Relaxed structures from a DFT study of the aqueous cleavage of the Si-H bond of SiH-H on an edge of a ten-atom cage cut from silicon and capped with H, as on a (100) face (a cluster model of silicon) by water; 3 further explicit waters

They can include metastable forms and fragments. Learned potentials proposed many of the starting structures.

The reactants' complex (24 H, 4 O and 10 Si atoms, singlet), relaxed in B3LYP-D4 in a continuum of water:
38
pbc="F F F"
Si 0.355 3.155 -2.66
Si 1.503 2.134 -0.885
Si 1.96 -0.096 -1.458
Si -0.048 -1.248 -1.841
Si -1.192 -0.216 -3.612
Si -1.66 2.019 -3.064
Si -2.987 2.083 -1.129
Si -1.849 1.059 0.651
Si 0.158 2.21 1.038
Si -1.386 -1.171 0.085
H -2.663 -1.896 -0.167
O -0.03 -3.656 3.344
O 2.555 -0.897 2.682
O 2.02 -3.338 1.53
O 0.192 -1.005 4.071
H 1.2 3.132 -3.887
H 0.071 4.579 -2.327
H 2.782 2.86 -0.632
H 2.8 -0.13 -2.688
H 2.727 -0.753 -0.365
H 0.247 -2.668 -2.192
H -2.463 -0.944 -3.884
H -0.363 -0.268 -4.849
H -2.386 2.67 -4.193
H -4.275 1.378 -1.377
H -3.301 3.498 -0.781
H -2.696 1.099 1.879
H 0.881 1.604 2.189
H -0.137 3.63 1.381
H -0.691 -1.845 1.211
H 1.261 -3.539 2.132
H 0.215 -4.198 4.109
H 1.027 -0.848 3.561
H 2.621 -0.198 2.015
H 2.425 -1.734 2.17
H 1.63 -3.27 0.646
H -0.48 -0.47 3.622
H -0.021 -2.722 3.673

The products' complex (24 H, 4 O and 10 Si atoms, singlet), relaxed in B3LYP-D4 in a continuum of water:
38
pbc="F F F"
Si -2.871 -1.258 2.266
Si -2.432 0.263 0.53
Si -0.572 1.564 1.131
Si 1.299 0.179 1.428
Si 0.847 -1.338 3.163
Si -1.013 -2.653 2.601
Si -0.554 -3.828 0.622
Si -0.126 -2.321 -1.129
Si -2.014 -0.961 -1.429
Si 1.731 -1.01 -0.555
H -2.626 2.792 -2.395
O 3.831 1.924 -1.266
O 0.421 2.018 -2.873
O 1.929 3.869 -1.524
O 2.053 0.028 -1.821
H -4.064 -2.083 1.924
H -3.174 -0.518 3.523
H -3.622 1.14 0.33
H -0.296 2.592 0.092
H -0.875 2.278 2.404
H 2.485 1.01 1.789
H 2.03 -2.213 3.396
H 0.576 -0.594 4.425
H -1.3 -3.619 3.702
H -1.719 -4.684 0.261
H 0.621 -4.72 0.826
H 0.158 -3.08 -2.383
H -1.806 -0.044 -2.582
H -3.198 -1.813 -1.735
H 2.906 -1.902 -0.325
H 4.52 2.072 -1.931
H 3.224 2.706 -1.336
H -2.325 3.008 -1.73
H -0.495 1.965 -2.561
H 1.507 4.04 -0.669
H 1.299 3.269 -1.999
H 0.869 1.22 -2.509
H 2.778 0.7 -1.661
